Relaxed point defects in Rh4ZnAl3 (Pmmm)

Each is one defect in a periodic cell, named by the atoms that it adds and removes. Nearby atoms may have rearranged, and its site needn't be the most stable one. Unless it was free, the lattice is the bulk crystal's, which may come from another functional.

One Zn vacancy (Al24Rh32Zn7), relaxed in r2SCAN:
63
Lattice="-5.949 0 8.4185 -5.949 0 -8.4185 5.949 -8.4304 0" pbc="T T T"
Rh -2.977 -6.323 -6.271
Rh 0.005 -6.323 -6.278
Rh -5.948 -2.108 -6.268
Rh -2.975 -2.108 -6.268
Al -4.462 -6.323 -4.198
Al -1.487 -6.323 -4.209
Rh -2.975 -4.213 -4.211
Rh 0 -4.213 -4.208
Al -4.462 -2.108 -4.209
Al -1.487 -2.108 -4.209
Rh -5.949 -0.002 -4.208
Rh -2.975 -0.002 -4.208
Rh -5.948 -2.107 -2.15
Rh -2.975 -2.107 -2.15
Al -4.462 -8.401 -2.055
Al -1.496 -8.425 -2.075
Al 4.47 -8.425 -2.075
Rh -2.98 -6.323 -2.14
Rh 0.002 -6.323 -2.148
Al -7.428 -4.22 -2.075
Al -4.462 -4.245 -2.055
Al -1.496 -4.22 -2.075
Al 1.487 -4.215 -2.082
Al -4.462 0 -2.082
Rh -5.939 -8.42 0
Rh -2.985 -8.42 0
Rh 0.001 -8.428 0
Rh 2.973 -8.428 0
Zn -7.399 -6.323 0
Zn -1.524 -6.323 0
Zn 1.487 -6.323 0
Rh -5.939 -4.226 0
Rh -2.985 -4.226 0
Rh 0.001 -4.218 0
Rh 2.973 -4.218 0
Zn -10.411 -2.101 0
Zn -7.436 -2.108 0
Zn -4.462 -2.114 0
Zn -1.487 -2.108 0
Al -4.462 -8.401 2.055
Al -1.496 -8.425 2.075
Al 4.47 -8.425 2.075
Rh -2.98 -6.323 2.14
Rh 0.002 -6.323 2.148
Al -7.428 -4.22 2.075
Al -4.462 -4.245 2.055
Al -1.496 -4.22 2.075
Al 1.487 -4.215 2.082
Al -4.462 0 2.082
Rh -5.948 -2.107 2.15
Rh -2.975 -2.107 2.15
Al -4.462 -6.323 4.198
Al -1.487 -6.323 4.209
Rh -2.975 -4.213 4.211
Rh 0 -4.213 4.208
Al -4.462 -2.108 4.209
Al -1.487 -2.108 4.209
Rh -5.949 -0.002 4.208
Rh -2.975 -0.002 4.208
Rh -2.977 -6.323 6.271
Rh 0.005 -6.323 6.278
Rh -5.948 -2.108 6.268
Rh -2.975 -2.108 6.268
